Crystal record: NaIBr6 (P-1)

This crystal was derived from KIBr6 (P1; itself a constructed crystal) by replacing K by Na.

Method
We optimised the atoms and lattice with plane-wave r2SCAN in VASP, keeping the symmetry. We then ran the hybrid HSE06 (VASP) and LAK (VASP) on the result. For comparison we relaxed it with PBEsol (VASP).

Computing times, on virtual CPUs of a shared Intel Xeon server
Method | k-points | One run
r2SCAN (VASP) | 5×4×3 | not given
r2SCAN (GPAW) | 5×4×3 | 4.9 min on 8 CPUs
PBEsol (VASP) | 5×4×3 | not given
LAK (VASP) | 5×4×3 | not given
MGGAC (VASP) | 5×4×3 | not given
RS-DDH (VASP) | 3×2×2 | not given
HSE06 (VASP) | 4×3×2 | not given
One run is the wall time to compute the 8-atom cell from scratch, at fixed geometry with those k-points, plus any analysis of its bands, orbitals and charges, which differs between methods. One run of RS-DDH (VASP) leaves out the run for its permittivity. Semilocal runs correct the energies, forces and stresses of HSE06 (VASP) for a coarse k-mesh, and a single run's time leaves them out.

The cell's proportions changed by 84% as it relaxed. Spin-orbit coupling is left out of the properties listed below, though the crystal holds I. The formation energy's elemental references include the Br2 molecule and the I2 molecule. The HSE06 k-mesh is coarse, which can put its gap about 0.05 eV off.

Structure
The crystal is triclinic, P-1 (No. 2), with a = 4.306 Å, b = 7.704 Å, c = 9.830 Å, α = 90.7°, β = 93.5°, γ = 100.6°. Its sites are Na 1c (0, 1/2, 0); Br 2i (0.572, 0.408, 0.417), 2i (0.868, 0.209, 0.194), 2i (0.575, 0.711, 0.145); I 1d (1/2, 0, 0). Na has 6 Br at 2.96 to 3.06 Å; I has 4 Br at 2.71 to 2.72 Å.

Properties
Band gap (eV): r2SCAN gives 1.60, HSE06 gives 2.28, PBEsol gives 1.21, LAK gives 1.82
Formation energy (eV/atom): r2SCAN gives −0.640, PBEsol gives −0.631
Volume per atom (Å³): r2SCAN gives 39.97, PBEsol gives 37.49
Harmonic-mean electron mass (m_e): r2SCAN gives 0.877

In r2SCAN the gap is indirect; the valence edge is mainly Br p; the conduction edge is mainly Br p and I p. The machine-learned potential PET-OMat-S has no result, as it relaxes the parent to another structure.